Relaxed surfaces of ZrPd3 (Pm-3m)

Miller indices refer to the conventional cell with roughly a = 4.0 Å. A slab's termination, or an adsorbate's site, needn't be the most stable one. Unless it was free, the lattice is the bulk crystal's, which may come from another functional.

A (111) slab (12 Pd and 4 Zr atoms), relaxed in RPBE:
16
Lattice="5.7394 0 0 2.8697 4.9705 0 0 0 22.0293" pbc="T T F"
Pd 1.447 0.835 7.486
Pd 4.293 0.835 7.486
Pd 2.87 3.3 7.486
Zr 5.739 3.314 7.663
Zr 2.87 1.657 9.671
Pd 5.739 1.652 9.86
Pd 4.301 4.144 9.86
Pd 7.178 4.144 9.86
Pd 2.87 0.005 12.169
Pd 1.439 2.483 12.169
Pd 4.301 2.483 12.169
Zr 0 0 12.358
Zr 5.739 3.314 14.366
Pd 1.423 0.822 14.543
Pd 4.317 0.822 14.543
Pd 2.87 3.327 14.543
